Relaxed surfaces of ScNi (Pm-3m)

Miller indices refer to the conventional cell with roughly a = 3.2 Å. A slab's termination, or an adsorbate's site, needn't be the most stable one. Unless it was free, the lattice is the bulk crystal's, which may come from another functional.

A (110) slab (7 Ni and 7 Sc atoms), relaxed in r2SCAN:
14
Lattice="3.1463 0 0 0 4.4496 0 0 0 28.2487" pbc="T T F"
Sc 0 0 7.413
Ni 1.573 2.225 7.725
Ni 1.573 0 9.58
Sc 0 2.225 9.704
Sc 0 0 11.891
Ni 1.573 2.225 11.938
Ni 1.573 0 14.124
Sc 0 2.225 14.124
Ni 1.573 2.225 16.311
Sc 0 0 16.358
Sc 0 2.225 18.544
Ni 1.573 0 18.668
Ni 1.573 2.225 20.524
Sc 0 0 20.835

A (211) slab (24 Ni and 24 Sc atoms), relaxed in r2SCAN:
48
Lattice="5.4496 0 0 0 8.8991 0 0 0 30.3137" pbc="T T F"
Sc 0.278 0 7.513
Ni 2.983 0 7.915
Sc 3.759 2.319 8.676
Sc 3.759 6.58 8.676
Ni 1.023 1.983 8.956
Ni 1.023 6.916 8.956
Sc 1.643 4.45 9.845
Ni 4.679 0 9.915
Sc 1.96 0 10.161
Ni 4.401 4.45 10.156
Ni 2.756 2.327 11.213
Ni 2.756 6.572 11.213
Sc 0.001 2.207 11.314
Sc 0.001 6.693 11.314
Ni 0.894 4.45 12.502
Sc 3.661 0 12.621
Sc 3.589 4.45 12.566
Ni 0.89 0 12.695
Sc 1.823 2.227 13.861
Ni 4.539 2.197 13.892
Sc 1.823 6.672 13.861
Ni 4.539 6.702 13.892
Ni 2.737 0 15.14
Sc 5.441 4.45 15.108
Sc 0.008 0 15.206
Ni 2.712 4.45 15.174
Ni 0.911 2.252 16.422
Ni 0.911 6.647 16.422
Sc 3.626 2.223 16.453
Sc 3.626 6.676 16.453
Ni 4.559 4.45 17.619
Sc 1.861 0 17.747
Sc 1.789 4.45 17.692
Ni 4.556 0 17.812
Sc 5.449 2.243 19
Sc 5.449 6.656 19
Ni 2.693 2.122 19.101
Ni 2.693 6.777 19.101
Ni 1.049 0 20.158
Sc 3.49 4.45 20.153
Ni 0.77 4.45 20.399
Sc 3.807 0 20.469
Ni 4.426 2.466 21.357
Ni 4.426 6.433 21.357
Sc 1.691 2.131 21.638
Sc 1.691 6.769 21.638
Ni 2.467 4.45 22.399
Sc 5.171 4.45 22.801

A (221) slab (30 Ni and 30 Sc atoms), relaxed in r2SCAN:
60
Lattice="7.0354 0 0 -2.8141 8.4424 0 0 0 30.6315" pbc="T T F"
Ni 0.955 0.335 7.921
Sc 1.271 2.851 8.03
Sc -0.123 6.919 8.036
Ni 3.317 1.124 8.703
Ni 2.007 5.345 8.757
Sc 4.269 3.767 8.898
Sc 2.834 7.979 8.862
Ni -0.683 2.082 9.625
Ni -2.105 6.366 9.641
Sc 1.404 0.475 10.215
Sc -0.014 4.679 10.16
Ni 2.178 3.095 10.478
Ni 0.735 7.257 10.494
Sc 4.233 1.408 11.07
Sc 2.83 5.637 11.105
Ni 4.886 3.963 11.564
Ni 3.451 8.194 11.577
Sc -0.01 2.347 12.185
Sc -1.41 6.56 12.194
Ni 0.712 4.925 12.731
Ni 2.145 0.718 12.776
Sc 2.822 3.286 13.194
Sc 1.412 7.506 13.201
Ni 4.927 1.636 13.734
Ni 3.518 5.871 13.755
Sc 7.033 0.003 14.263
Sc 5.624 4.216 14.264
Ni 0.713 2.585 14.785
Ni -0.696 6.802 14.797
Sc 2.814 0.938 15.316
Sc 1.407 5.159 15.316
Ni 3.51 3.517 15.834
Ni 2.101 7.733 15.847
Sc 5.631 1.873 16.369
Sc 4.226 6.102 16.367
Ni 0.702 0.241 16.898
Ni -0.704 4.448 16.876
Sc 1.402 2.812 17.431
Sc -0.008 7.032 17.438
Ni 3.483 1.158 17.855
Ni 2.102 5.394 17.9
Sc 4.224 3.758 18.437
Sc 2.824 7.972 18.446
Ni -0.637 2.125 19.055
Ni -2.072 6.356 19.067
Sc -0.016 4.682 19.527
Sc 1.395 0.468 19.561
Ni 2.079 3.061 20.138
Ni 0.636 7.224 20.154
Sc 4.224 1.401 20.416
Sc 2.829 5.639 20.472
Ni 4.919 3.952 20.991
Ni 3.497 8.236 21.007
Sc -1.454 6.551 21.734
Sc -0.02 2.34 21.769
Ni 2.311 0.752 21.929
Ni 0.807 4.974 21.875
Sc 2.937 3.399 22.595
Sc 1.543 7.468 22.602
Ni 4.673 1.541 22.71

A (111) slab (18 Ni and 18 Sc atoms), relaxed in r2SCAN:
36
Lattice="4.4496 0 0 0 7.7069 0 0 0 31.2487" pbc="T T F"
Ni 0 0.038 7.946
Sc 0 2.57 8.344
Sc 2.225 6.387 8.314
Ni 2.225 1.252 9.254
Ni 0 5.151 9.378
Sc 2.225 3.843 10.174
Sc 0 7.706 10.251
Ni 0 2.604 10.995
Ni 2.225 6.382 11.021
Sc 2.225 1.29 11.976
Sc 0 5.129 11.999
Ni 2.225 3.848 12.894
Ni 0 7.704 12.954
Sc 0 2.567 13.799
Sc 2.225 6.421 13.807
Ni 2.225 1.288 14.691
Ni 0 5.133 14.722
Sc 0 0 15.624
Sc 2.225 3.853 15.624
Ni 0 2.574 16.527
Ni 2.225 6.419 16.558
Sc 2.225 1.286 17.442
Sc 0 5.14 17.449
Ni 0 0.002 18.295
Ni 2.225 3.859 18.355
Sc 0 2.578 19.249
Sc 2.225 6.417 19.273
Ni 2.225 1.325 20.228
Ni 0 5.103 20.254
Sc 0 0.001 20.998
Sc 2.225 3.864 21.074
Ni 0 2.556 21.87
Ni 2.225 6.455 21.995
Sc 2.225 1.32 22.934
Sc 0 5.136 22.905
Ni 0 7.669 23.302
